Relaxed structures from a DFT study of Pd on Mo's site at the 1/2⟨111⟩ screw dislocation in Mo (Im-3m)

They can include metastable forms and reference structures, such as a clean host or a free molecule. Learned potentials proposed many of the starting structures, and made any amorphous part.

The defect in the dipole's cell (Mo692Pd), relaxed in PBEsol with the first 510 atoms held:
693
Lattice="26.8772 -24.396 1.3538 26.8772 24.396 -1.3538 0 0 8.1315" pbc="T T T"
Mo 27.551 21.079 -1.038
Mo 37.763 12.198 -0.619
Mo 18.612 9.994 -0.378
Mo 33.944 9.976 -0.445
Mo 33.944 14.419 -0.445
Mo 18.619 5.584 -0.28
Mo 22.465 7.778 -0.258
Mo 30.125 7.75 -0.296
Mo 26.304 9.98 -0.275
Mo 22.466 12.197 -0.3
Mo 30.128 12.197 -0.337
Mo 26.304 14.414 -0.275
Mo 22.464 16.616 -0.258
Mo 30.125 16.645 -0.294
Mo 30.104 3.303 -0.164
Mo 26.291 5.543 -0.197
Mo 26.291 18.851 -0.195
Mo 30.104 21.093 -0.162
Mo 18.591 1.157 -0.052
Mo 9.552 3.385 -0.087
Mo 22.445 3.35 -0.132
Mo 26.25 1.105 -0.048
Mo 26.25 23.29 -0.046
Mo 9.573 7.785 0.066
Mo 18.54 -3.298 0.217
Mo 14.756 -1.093 0.219
Mo 40.31 7.77 0.152
Mo 13.46 5.582 0.335
Mo 13.452 9.99 0.295
Mo 36.489 9.981 0.348
Mo 36.489 14.414 0.348
Mo 4.481 -1.073 0.375
Mo 50.574 -1.123 0.409
Mo 14.707 -5.544 0.492
Mo 8.275 1.167 0.533
Mo 17.328 7.789 0.514
Mo 32.672 7.75 0.537
Mo 32.672 12.197 0.495
Mo 32.671 16.646 0.538
Mo 4.43 3.369 0.609
Mo 21.183 9.991 0.593
Mo 28.854 9.975 0.601
Mo 25.027 12.197 0.622
Mo 21.183 14.403 0.593
Mo 28.854 14.42 0.602
Mo 10.887 -7.77 0.749
Mo 13.476 1.164 0.683
Mo 17.332 3.379 0.684
Mo 28.844 5.531 0.683
Mo 46.68 5.524 0.719
Mo 21.181 5.573 0.682
Mo 25.023 7.767 0.661
Mo 25.022 16.627 0.661
Mo 28.843 18.864 0.685
Mo 10.882 -3.336 0.824
Mo 28.804 1.088 0.845
Mo 24.998 3.333 0.777
Mo 8.274 5.585 0.841
Mo 24.997 21.062 0.779
Mo 24.946 -1.106 0.948
Mo 21.143 1.14 0.86
Mo 42.856 7.758 0.922
Mo 7.066 -5.528 0.996
Mo 17.288 -1.068 1.019
Mo 24.905 -18.852 1.096
Mo 24.905 -5.544 1.097
Mo 21.092 -3.304 1.065
Mo 12.16 3.405 1.129
Mo 12.16 7.783 1.13
Mo 39.037 9.986 1.128
Mo 32.578 -18.811 1.182
Mo 21.071 -16.646 1.194
Mo 28.732 -16.617 1.158
Mo 24.893 -14.415 1.175
Mo 21.069 -12.198 1.237
Mo 28.731 -12.198 1.2
Mo 24.893 -9.98 1.175
Mo 21.071 -7.75 1.196
Mo 28.732 -7.779 1.159
Mo 7.031 -1.067 1.238
Mo 17.253 -14.42 1.345
Mo 32.585 -14.402 1.279
Mo 17.252 -9.977 1.346
Mo 17.254 -5.528 1.26
Mo 35.217 7.758 1.334
Mo 16.033 9.992 1.327
Mo 35.216 12.198 1.302
Mo 35.217 16.638 1.335
Mo 13.438 -3.337 1.432
Mo 3.176 1.141 1.397
Mo 49.269 1.088 1.41
Mo 16.046 5.584 1.418
Mo 31.4 9.973 1.448
Mo 31.4 14.422 1.449
Mo 13.434 -12.198 1.52
Mo 13.433 -7.771 1.506
Mo 31.394 5.524 1.536
Mo 19.9 7.787 1.502
Mo 23.747 9.985 1.53
Mo 19.897 12.197 1.456
Mo 27.58 12.197 1.513
Mo 23.747 14.409 1.53
Mo 31.394 18.871 1.538
Mo 10.846 1.166 1.581
Mo 6.988 3.379 1.576
Mo 19.891 3.368 1.649
Mo 23.737 5.558 1.61
Mo 27.576 7.757 1.552
Mo 27.576 16.637 1.553
Mo 23.736 18.836 1.611
Mo 16.045 1.166 1.726
Mo 27.551 3.316 1.671
Mo 27.551 21.079 1.672
Mo 27.5 -23.273 1.845
Mo 9.613 -5.544 1.763
Mo 27.5 -1.123 1.845
Mo 23.697 1.122 1.766
Mo 23.645 -21.079 1.938
Mo 23.645 -3.317 1.94
Mo 19.838 -1.074 1.882
Mo 10.861 5.582 1.923
Mo 41.585 9.981 1.909
Mo 27.46 -18.837 2
Mo 27.46 -5.559 2.001
Mo 5.78 -3.297 2.04
Mo 9.564 -1.092 2.039
Mo 23.621 -16.638 2.058
Mo 31.297 -16.608 2.109
Mo 27.449 -14.409 2.081
Mo 23.616 -12.198 2.098
Mo 27.449 -9.986 2.081
Mo 23.62 -7.758 2.059
Mo 19.802 -5.525 2.075
Mo 15.989 -3.308 2.129
Mo 37.763 7.77 2.105
Mo 37.763 12.198 2.091
Mo 19.796 -14.423 2.162
Mo 31.3 -12.198 2.155
Mo 19.796 -9.974 2.163
Mo 1.927 -1.089 2.201
Mo 14.747 7.785 2.193
Mo 35.164 -14.403 2.285
Mo 15.981 -12.198 2.309
Mo 15.98 -7.759 2.277
Mo 51.823 1.105 2.303
Mo 5.729 1.157 2.31
Mo 14.768 3.384 2.347
Mo 18.612 9.994 2.332
Mo 33.944 9.976 2.265
Mo 33.944 14.419 2.266
Mo 47.969 3.303 2.419
Mo 18.619 5.584 2.431
Mo 30.125 7.75 2.415
Mo 26.304 9.98 2.436
Mo 22.466 12.197 2.411
Mo 30.128 12.197 2.373
Mo 26.304 14.414 2.436
Mo 30.125 16.645 2.417
Mo 12.16 -9.986 2.483
Mo 12.16 -5.555 2.483
Mo 12.159 -1.109 2.486
Mo 30.104 3.303 2.546
Mo 26.291 5.543 2.514
Mo 22.465 7.778 2.452
Mo 22.464 16.616 2.452
Mo 26.291 18.851 2.515
Mo 30.104 21.093 2.549
Mo 9.552 3.385 2.624
Mo 22.445 3.35 2.579
Mo 26.25 1.105 2.663
Mo 18.591 1.157 2.659
Mo 26.25 23.29 2.665
Mo 26.199 -21.062 2.832
Mo 8.331 -3.307 2.838
Mo 26.198 -3.333 2.834
Mo 22.392 -1.089 2.766
Mo 9.573 7.785 2.777
Mo 22.353 -18.865 2.926
Mo 30.016 -18.822 2.929
Mo 26.174 -16.628 2.949
Mo 26.174 -7.768 2.95
Mo 22.352 -5.531 2.928
Mo 18.54 -3.298 2.928
Mo 14.756 -1.093 2.93
Mo 40.31 7.77 2.862
Mo 22.342 -14.42 3.009
Mo 30.013 -14.404 3.018
Mo 26.17 -12.198 2.989
Mo 22.342 -9.975 3.01
Mo 30.013 -9.992 3.018
Mo 13.46 5.582 3.046
Mo 13.452 9.99 3.005
Mo 18.525 -16.647 3.072
Mo 33.869 -16.606 3.099
Mo 18.525 -12.198 3.116
Mo 18.525 -7.75 3.074
Mo 4.481 -1.073 3.086
Mo 50.574 -1.123 3.12
Mo 36.489 9.981 3.058
Mo 36.489 14.414 3.059
Mo 14.707 -5.544 3.203
Mo 8.275 1.167 3.243
Mo 17.328 7.789 3.224
Mo 32.672 7.75 3.247
Mo 32.672 12.197 3.205
Mo 32.671 16.646 3.249
Mo 37.745 -14.406 3.317
Mo 14.708 -9.982 3.263
Mo 4.43 3.369 3.32
Mo 21.183 9.991 3.303
Mo 28.854 9.975 3.312
Mo 25.027 12.197 3.332
Mo 21.183 14.403 3.303
Mo 28.854 14.42 3.313
Mo 13.476 1.164 3.394
Mo 17.332 3.379 3.394
Mo 28.844 5.531 3.393
Mo 46.68 5.524 3.429
Mo 21.181 5.573 3.393
Mo 25.023 7.767 3.371
Mo 25.022 16.627 3.372
Mo 28.844 18.864 3.396
Mo 10.887 -7.77 3.459
Mo 10.882 -3.336 3.535
Mo 24.998 3.333 3.488
Mo 24.997 21.062 3.489
Mo 21.143 1.14 3.571
Mo 28.804 1.088 3.556
Mo 8.274 5.585 3.552
Mo 42.856 7.758 3.633
Mo 28.753 -21.045 3.743
Mo 7.066 -5.528 3.707
Mo 17.288 -1.068 3.73
Mo 24.946 -1.106 3.658
Mo 24.905 -18.852 3.806
Mo 24.905 -5.544 3.808
Mo 21.092 -3.304 3.775
Mo 12.16 3.405 3.839
Mo 12.16 7.783 3.84
Mo 39.037 9.986 3.839
Mo 32.578 -18.811 3.893
Mo 21.071 -16.646 3.905
Mo 28.732 -16.617 3.869
Mo 24.893 -14.415 3.885
Mo 21.069 -12.198 3.948
Mo 28.731 -12.198 3.911
Mo 24.893 -9.98 3.886
Mo 21.071 -7.75 3.906
Mo 28.732 -7.779 3.869
Mo 7.031 -1.067 3.949
Mo 32.585 -14.402 3.989
Mo 17.254 -5.528 3.97
Mo 35.217 7.758 4.045
Mo 16.033 9.992 4.037
Mo 35.216 12.198 4.013
Mo 35.217 16.638 4.045
Mo 17.253 -14.42 4.055
Mo 17.253 -9.977 4.056
Mo 13.438 -3.337 4.143
Mo 3.176 1.141 4.108
Mo 49.269 1.088 4.12
Mo 16.046 5.584 4.129
Mo 13.434 -12.198 4.23
Mo 13.433 -7.771 4.217
Mo 31.394 5.524 4.246
Mo 19.9 7.787 4.213
Mo 23.747 9.985 4.24
Mo 31.4 9.973 4.158
Mo 19.897 12.197 4.166
Mo 27.58 12.197 4.223
Mo 23.747 14.409 4.24
Mo 31.4 14.422 4.159
Mo 31.394 18.871 4.248
Mo 10.846 1.166 4.292
Mo 6.988 3.379 4.286
Mo 23.737 5.558 4.321
Mo 27.576 7.757 4.262
Mo 27.576 16.637 4.264
Mo 23.736 18.836 4.321
Mo 16.045 1.166 4.437
Mo 27.551 3.316 4.381
Mo 19.891 3.368 4.359
Mo 27.551 21.079 4.383
Mo 9.613 -5.544 4.473
Mo 23.697 1.122 4.476
Mo 27.5 -23.273 4.556
Mo 23.645 -21.079 4.649
Mo 19.838 -1.074 4.593
Mo 27.5 -1.123 4.556
Mo 10.861 5.582 4.634
Mo 41.585 9.981 4.619
Mo 27.46 -18.837 4.71
Mo 27.46 -5.559 4.711
Mo 23.645 -3.317 4.651
Mo 9.564 -1.092 4.749
Mo 23.621 -16.638 4.768
Mo 31.297 -16.608 4.82
Mo 27.449 -14.409 4.792
Mo 23.616 -12.198 4.809
Mo 27.449 -9.986 4.792
Mo 23.62 -7.758 4.77
Mo 19.802 -5.525 4.785
Mo 5.78 -3.298 4.751
Mo 15.989 -3.308 4.839
Mo 37.763 7.77 4.815
Mo 37.763 12.198 4.802
Mo 19.796 -14.423 4.873
Mo 31.3 -12.198 4.865
Mo 19.796 -9.974 4.874
Mo 1.927 -1.089 4.911
Mo 14.747 7.785 4.903
Mo 35.164 -14.403 4.996
Mo 15.981 -12.198 5.019
Mo 15.98 -7.759 4.987
Mo 51.823 1.105 5.013
Mo 5.729 1.157 5.021
Mo 18.612 9.994 5.043
Mo 33.944 9.976 4.976
Mo 33.944 14.419 4.976
Mo 47.969 3.303 5.129
Mo 14.768 3.384 5.058
Mo 18.619 5.584 5.141
Mo 30.125 7.75 5.125
Mo 26.304 9.98 5.146
Mo 22.466 12.197 5.121
Mo 30.128 12.197 5.084
Mo 26.304 14.414 5.146
Mo 30.125 16.645 5.127
Mo 12.16 -9.986 5.193
Mo 12.16 -5.555 5.193
Mo 12.159 -1.109 5.196
Mo 26.291 5.543 5.224
Mo 22.465 7.778 5.163
Mo 22.464 16.616 5.163
Mo 26.291 18.851 5.226
Mo 30.104 3.303 5.257
Mo 9.552 3.385 5.334
Mo 22.445 3.35 5.289
Mo 30.104 21.093 5.259
Mo 26.25 1.105 5.373
Mo 18.591 1.157 5.369
Mo 26.25 23.29 5.375
Mo 26.199 -21.062 5.543
Mo 8.331 -3.307 5.549
Mo 26.198 -3.333 5.544
Mo 22.392 -1.089 5.476
Mo 9.573 7.785 5.487
Mo 22.353 -18.865 5.636
Mo 30.016 -18.822 5.64
Mo 22.352 -5.531 5.639
Mo 18.54 -3.298 5.638
Mo 14.756 -1.093 5.64
Mo 40.31 7.77 5.573
Mo 26.174 -16.628 5.66
Mo 22.342 -14.42 5.719
Mo 30.013 -14.404 5.729
Mo 26.17 -12.198 5.7
Mo 22.342 -9.975 5.72
Mo 30.013 -9.992 5.729
Mo 26.174 -7.768 5.661
Mo 13.452 9.99 5.716
Mo 18.525 -16.647 5.783
Mo 33.869 -16.606 5.809
Mo 18.525 -12.198 5.827
Mo 18.525 -7.75 5.785
Mo 4.481 -1.073 5.796
Mo 50.574 -1.123 5.83
Mo 13.46 5.582 5.756
Mo 36.489 9.981 5.769
Mo 36.489 14.414 5.769
Mo 14.707 -5.544 5.913
Mo 17.328 7.789 5.935
Mo 32.672 12.197 5.916
Mo 37.745 -14.406 6.027
Mo 14.708 -9.982 5.973
Mo 8.275 1.167 5.954
Mo 4.43 3.369 6.03
Mo 32.672 7.75 5.958
Mo 21.183 9.991 6.014
Mo 28.854 9.975 6.022
Mo 25.027 12.197 6.043
Mo 21.183 14.403 6.014
Mo 28.854 14.42 6.024
Mo 32.671 16.646 5.96
Mo 13.476 1.164 6.105
Mo 17.332 3.379 6.105
Mo 28.844 5.531 6.104
Mo 46.68 5.524 6.14
Mo 21.181 5.573 6.103
Mo 25.023 7.767 6.082
Mo 25.022 16.627 6.083
Mo 28.844 18.864 6.107
Mo 10.887 -7.77 6.17
Mo 10.882 -3.336 6.245
Mo 24.998 3.333 6.198
Mo 24.997 21.062 6.2
Mo 21.143 1.14 6.281
Mo 28.804 1.088 6.266
Mo 8.274 5.585 6.262
Mo 42.856 7.758 6.343
Mo 7.066 -5.528 6.417
Mo 17.288 -1.068 6.44
Mo 24.946 -1.106 6.369
Mo 28.753 -21.045 6.454
Mo 24.905 -18.852 6.517
Mo 24.905 -5.544 6.518
Mo 21.092 -3.304 6.486
Mo 39.037 9.986 6.549
Mo 32.578 -18.811 6.603
Mo 21.071 -16.646 6.615
Mo 28.732 -16.617 6.579
Mo 24.893 -14.415 6.596
Mo 28.731 -12.198 6.621
Mo 24.893 -9.98 6.596
Mo 21.071 -7.75 6.617
Mo 28.732 -7.779 6.58
Mo 12.16 3.405 6.55
Mo 12.16 7.783 6.551
Mo 32.585 -14.402 6.7
Mo 21.069 -12.198 6.658
Mo 17.254 -5.528 6.681
Mo 7.031 -1.067 6.659
Mo 16.033 9.992 6.748
Mo 35.216 12.198 6.724
Mo 17.253 -14.42 6.766
Mo 17.253 -9.977 6.767
Mo 3.176 1.141 6.819
Mo 49.269 1.088 6.83
Mo 16.046 5.584 6.839
Mo 35.217 7.758 6.756
Mo 35.217 16.638 6.756
Mo 13.434 -12.198 6.941
Mo 13.433 -7.771 6.927
Mo 13.438 -3.337 6.854
Mo 19.9 7.787 6.924
Mo 31.4 9.973 6.869
Mo 19.897 12.197 6.877
Mo 27.58 12.197 6.934
Mo 31.4 14.422 6.87
Mo 10.846 1.166 7.003
Mo 6.988 3.379 6.997
Mo 31.394 5.524 6.957
Mo 23.737 5.558 7.032
Mo 27.576 7.757 6.973
Mo 23.747 9.985 6.951
Mo 23.747 14.409 6.951
Mo 27.576 16.637 6.974
Mo 23.736 18.836 7.032
Mo 31.394 18.871 6.959
Mo 16.045 1.166 7.148
Mo 27.551 3.316 7.092
Mo 19.891 3.368 7.07
Mo 9.613 -5.544 7.184
Mo 23.697 1.122 7.187
Mo 27.5 -23.273 7.266
Mo 19.838 -1.074 7.304
Mo 27.5 -1.123 7.266
Mo 10.861 5.582 7.345
Mo 41.585 9.981 7.329
Mo 23.645 -21.079 7.359
Mo 27.46 -18.837 7.421
Mo 27.46 -5.559 7.421
Mo 23.645 -3.317 7.361
Mo 23.621 -16.638 7.479
Mo 31.297 -16.608 7.53
Mo 27.449 -14.409 7.502
Mo 23.616 -12.198 7.519
Mo 27.449 -9.986 7.502
Mo 23.62 -7.758 7.48
Mo 19.802 -5.525 7.496
Mo 5.78 -3.297 7.462
Mo 15.989 -3.308 7.55
Mo 9.564 -1.092 7.46
Mo 37.763 7.77 7.526
Mo 19.796 -14.423 7.583
Mo 31.3 -12.198 7.575
Mo 19.796 -9.974 7.584
Mo 1.927 -1.089 7.622
Mo 14.747 7.785 7.614
Mo 35.164 -14.403 7.705
Mo 15.981 -12.198 7.729
Mo 15.98 -7.759 7.698
Mo 51.823 1.105 7.724
Mo 5.729 1.157 7.732
Mo 47.969 3.303 7.84
Mo 14.768 3.384 7.769
Mo 12.16 -9.986 7.904
Mo 12.16 -5.555 7.904
Mo 12.159 -1.109 7.907
Mo 22.392 -1.089 8.187
Mo 26.199 -21.062 8.253
Mo 22.353 -18.865 8.346
Mo 22.352 -5.531 8.349
Mo 8.33 -3.307 8.26
Mo 26.198 -3.333 8.254
Mo 30.016 -18.822 8.35
Mo 26.174 -16.628 8.37
Mo 22.342 -14.42 8.429
Mo 30.013 -14.404 8.439
Mo 26.17 -12.198 8.41
Mo 22.342 -9.975 8.43
Mo 30.013 -9.992 8.439
Mo 26.174 -7.768 8.371
Mo 18.525 -16.647 8.493
Mo 33.869 -16.606 8.519
Mo 18.525 -12.198 8.537
Mo 18.525 -7.75 8.495
Mo 37.745 -14.406 8.737
Mo 14.708 -9.982 8.684
Mo 28.753 -21.045 9.164
Mo 14.744 12.194 -0.548
Mo 18.615 14.401 -0.368
Mo 44.133 5.532 -0.07
Mo 40.295 -1.13 0.066
Mo 40.31 3.335 0.14
Mo 46.751 -3.366 0.35
Mo 36.488 5.548 0.389
Mo 37.739 -5.677 0.538
Mo 36.479 1.108 0.507
Mo 17.324 12.196 0.471
Mo 37.741 -9.998 0.591
Mo 42.885 -1.134 0.604
Mo 46.705 1.075 0.576
Mo 32.658 3.301 0.644
Mo 21.176 18.824 0.706
Mo 41.633 -7.804 0.852
Mo 32.629 -1.153 0.851
Mo 42.862 3.317 0.854
Mo 36.494 -3.391 1.019
Mo 28.761 -3.349 1.011
Mo 32.586 -5.583 1.119
Mo 45.487 -5.583 1.119
Mo 39.037 5.555 1.134
Mo 41.605 -3.371 1.177
Mo 49.314 -3.349 1.242
Mo 39.034 1.119 1.153
Mo 32.58 -9.996 1.263
Mo 16.04 14.398 1.337
Mo 36.452 -12.202 1.443
Mo 36.435 -7.809 1.388
Mo 45.441 -1.154 1.4
Mo 35.209 3.316 1.417
Mo 19.902 16.609 1.518
Mo 45.414 3.3 1.616
Mo 40.333 -10 1.65
Mo 40.34 -5.621 1.684
Mo 35.182 -1.148 1.661
Mo 31.366 1.075 1.681
Mo 41.585 1.104 1.788
Mo 44.208 -7.793 1.892
Mo 31.327 -3.364 1.898
Mo 41.585 5.548 1.877
Mo 31.295 -7.787 2.086
Mo 35.154 -5.587 2.105
Mo 44.197 -3.379 2.149
Mo 37.759 3.339 2.145
Mo 14.743 12.194 2.162
Mo 35.156 -9.997 2.265
Mo 37.713 -1.089 2.328
Mo 48.008 -1.14 2.252
Mo 33.94 5.531 2.331
Mo 18.616 14.4 2.341
Mo 39.011 -3.445 2.392
Mo 39.036 -12.201 2.479
Mo 39.041 -7.802 2.474
Mo 33.924 1.079 2.48
Mo 44.147 1.083 2.495
Mo 44.133 5.531 2.64
Mo 30.064 -1.139 2.711
Mo 40.306 -1.114 2.747
Mo 42.926 -5.591 2.831
Mo 33.889 -3.373 2.79
Mo 40.311 3.337 2.848
Mo 30.022 -5.572 2.9
Mo 33.873 -12.198 3.135
Mo 33.862 -7.791 3.059
Mo 46.752 -3.365 3.06
Mo 36.489 5.547 3.099
Mo 37.737 -5.594 3.22
Mo 36.475 1.114 3.211
Mo 17.323 12.197 3.182
Mo 37.739 -9.997 3.302
Mo 42.898 -1.134 3.311
Mo 46.706 1.075 3.286
Mo 32.657 3.301 3.354
Mo 21.175 18.824 3.416
Mo 41.625 -7.785 3.559
Mo 32.625 -1.15 3.562
Mo 42.863 3.317 3.564
Mo 36.423 -3.362 3.741
Mo 28.76 -3.349 3.721
Mo 32.585 -5.582 3.83
Mo 45.489 -5.581 3.832
Mo 39.037 5.556 3.845
Mo 41.644 -3.374 3.874
Mo 39.035 1.147 3.865
Mo 32.58 -9.994 3.974
Mo 49.313 -3.349 3.953
Mo 16.039 14.399 4.044
Mo 36.449 -7.782 4.098
Mo 45.448 -1.151 4.111
Mo 35.209 3.316 4.127
Mo 36.453 -12.201 4.153
Mo 19.903 16.609 4.228
Mo 45.415 3.301 4.327
Mo 40.332 -9.995 4.359
Mo 40.328 -5.592 4.408
Mo 35.176 -1.134 4.371
Mo 31.365 1.076 4.392
Mo 41.595 1.114 4.496
Mo 44.212 -7.793 4.602
Mo 31.323 -3.364 4.609
Mo 41.585 5.548 4.588
Mo 31.295 -7.785 4.797
Mo 35.155 -5.581 4.818
Mo 44.19 -3.376 4.87
Mo 37.76 3.337 4.857
Mo 14.744 12.194 4.873
Mo 35.157 -9.995 4.973
Mo 37.731 -1.074 5.03
Mo 48.009 -1.14 4.963
Mo 33.94 5.531 5.042
Mo 39.061 -3.37 5.062
Mo 18.617 14.399 5.053
Mo 39.037 -12.201 5.189
Mo 39.029 -7.796 5.176
Mo 33.922 1.084 5.192
Mo 44.146 1.079 5.207
Mo 30.064 -1.139 5.422
Mo 40.355 -1.055 5.448
Mo 44.133 5.532 5.351
Mo 42.922 -5.584 5.541
Mo 33.874 -3.375 5.51
Mo 30.021 -5.571 5.612
Mo 40.314 3.34 5.561
Mo 33.873 -12.2 5.846
Mo 33.865 -7.789 5.768
Mo 46.747 -3.365 5.772
Mo 36.488 5.547 5.81
Mo 36.478 1.11 5.925
Mo 17.324 12.196 5.893
Mo 37.74 -9.997 6.01
Mo 37.746 -5.586 5.951
Mo 42.9 -1.148 6.021
Mo 46.706 1.075 5.997
Mo 32.658 3.301 6.066
Mo 21.175 18.824 6.127
Mo 41.636 -7.806 6.263
Mo 32.63 -1.152 6.274
Mo 42.862 3.317 6.276
Mo 28.76 -3.349 6.432
Mo 36.462 -3.346 6.423
Mo 32.589 -5.583 6.542
Mo 45.489 -5.584 6.544
Mo 41.569 -3.39 6.599
Mo 39.032 1.13 6.588
Mo 39.036 5.555 6.556
Mo 32.582 -9.994 6.684
Mo 49.313 -3.349 6.663
Mo 36.443 -7.796 6.799
Mo 45.445 -1.154 6.825
Mo 35.21 3.317 6.84
Mo 16.039 14.398 6.756
Mo 36.453 -12.2 6.863
Mo 19.902 16.608 6.939
Mo 45.413 3.3 7.038
Mo 40.331 -9.999 7.068
Mo 40.346 -5.668 7.098
Mo 35.183 -1.133 7.08
Mo 31.366 1.076 7.103
Mo 41.589 1.112 7.213
Mo 44.21 -7.793 7.311
Mo 31.323 -3.364 7.32
Mo 41.586 5.549 7.299
Mo 31.296 -7.786 7.507
Mo 35.158 -5.589 7.526
Mo 44.169 -3.381 7.571
Mo 37.762 3.334 7.567
Mo 35.157 -9.997 7.684
Mo 37.743 -1.107 7.711
Mo 48.007 -1.139 7.674
Pd 38.992 -3.483 7.789
Mo 33.94 5.531 7.752
Mo 39.036 -12.202 7.9
Mo 39.038 -7.817 7.89
Mo 33.926 1.078 7.905
Mo 44.144 1.077 7.913
Mo 30.066 -1.139 8.131
Mo 42.921 -5.595 8.249
Mo 33.906 -3.377 8.219
Mo 30.022 -5.571 8.321
Mo 33.865 -7.791 8.479
Mo 33.873 -12.2 8.556
